Relaxed crystal structures

EuNi2Sb2 (I4/mmm), relaxed in r2SCAN:
{"group": "I4/mmm", "cell": {"a": 4.377, "c": 10.712}, "sites": [["Eu", "2a", 0, 0, 0], ["Ni", "4d", 0, 0.5, 0.25], ["Sb", "4e", 0, 0, 0.3621]]}

LaNi2Ga2 (I4/mmm), relaxed in LDA:
{"group": "I4/mmm", "cell": {"a": 4.173, "c": 9.515}, "sites": [["La", "2a", 0, 0, 0], ["Ni", "4d", 0, 0.5, 0.25], ["Ga", "4e", 0, 0, 0.3616]]}

LaNi2Zn2 (I4/mmm), relaxed in LDA:
{"group": "I4/mmm", "cell": {"a": 4.231, "c": 9.014}, "sites": [["La", "2a", 0, 0, 0], ["Ni", "4d", 0, 0.5, 0.25], ["Zn", "4e", 0, 0, 0.3644]]}

CaNi2Ga2 (I4/mmm), relaxed in LDA:
{"group": "I4/mmm", "cell": {"a": 3.865, "c": 10.386}, "sites": [["Ca", "2a", 0, 0, 0], ["Ni", "4d", 0, 0.5, 0.25], ["Ga", "4e", 0, 0, 0.3751]]}

YNi2Zn2 (I4/mmm), relaxed in LDA:
{"group": "I4/mmm", "cell": {"a": 3.831, "c": 10.119}, "sites": [["Y", "2a", 0, 0, 0], ["Ni", "4d", 0, 0.5, 0.25], ["Zn", "4e", 0, 0, 0.381]]}

SrNi2Zn2 (I4/mmm), relaxed in r2SCAN:
{"group": "I4/mmm", "cell": {"a": 4.176, "c": 10.035}, "sites": [["Sr", "2a", 0, 0, 0], ["Ni", "4d", 0, 0.5, 0.25], ["Zn", "4e", 0, 0, 0.3663]]}
